Relaxed crystal structures

Ca2CuSi3 (Fmmm), relaxed in r2SCAN:
{"group": "Fmmm", "cell": {"a": 8.027, "b": 8.687, "c": 13.907}, "sites": [["Ca", "8f", 0.25, 0.25, 0.25], ["Ca", "8h", 0, 0.2458, 0], ["Cu", "8i", 0, 0, 0.3332], ["Si", "8i", 0, 0, 0.1683], ["Si", "16n", 0.2461, 0, 0.4159]]}

Ba4Cu2Si21 (Ama2), relaxed in r2SCAN:
{"group": "Ama2", "cell": {"a": 10.314, "b": 14.637, "c": 14.65}, "sites": [["Ba", "4a", 0, 0, 0], ["Ba", "4b", 0.25, 0.1142, 0.3607], ["Ba", "4b", 0.25, 0.251, 0.7365], ["Ba", "4b", 0.25, 0.3744, 0.1015], ["Cu", "4a", 0, 0, 0.4853], ["Cu", "4b", 0.25, 0.1244, 0.112], ["Si", "4b", 0.25, 0.0385, 0.8324], ["Si", "4b", 0.25, 0.1531, 0.9545], ["Si", "4b", 0.25, 0.3437, 0.5251], ["Si", "4b", 0.25, 0.3754, 0.3618], ["Si", "4b", 0.25, 0.4673, 0.6431], ["Si", "8c", 0.0567, 0.309, 0.2948], ["Si", "8c", 0.0632, 0.1892, 0.175], ["Si", "8c", 0.0647, 0.2481, 0.5525], ["Si", "8c", 0.0648, 0.4331, 0.7367], ["Si", "8c", 0.0659, 0.0646, 0.735], ["Si", "8c", 0.0661, 0.2486, 0.9213], ["Si", "8c", 0.1282, 0.4035, 0.8914], ["Si", "8c", 0.1298, 0.0935, 0.5806]]}

CaCuSi2 (P21/m), relaxed in r2SCAN:
{"group": "P2_1/m", "cell": {"a": 4.199, "b": 3.847, "c": 8.911, "beta": 101.64}, "sites": [["Ca", "2e", 0.0908, 0.25, 0.208], ["Cu", "2e", 0.3684, 0.25, 0.6543], ["Si", "2e", 0.462, 0.25, 0.9234], ["Si", "2e", 0.8023, 0.25, 0.509]]}

CaCuSi2 (Cmcm), relaxed in r2SCAN:
{"group": "Cmcm", "cell": {"a": 4.106, "b": 17.456, "c": 3.899}, "sites": [["Ca", "4c", 0, 0.1057, 0.25], ["Cu", "4c", 0, 0.3281, 0.25], ["Si", "4c", 0, 0.4623, 0.25], ["Si", "4c", 0, 0.7512, 0.25]]}

Co2CuSi4 (R-3m), no spin, relaxed in r2SCAN:
{"group": "R-3m", "cell": {"a": 3.839, "c": 19.382}, "sites": [["Cu", "3a", 0, 0, 0], ["Co", "6c", 0, 0, 0.2479], ["Si", "6c", 0, 0, 0.1307], ["Si", "6c", 0, 0, 0.387]]}
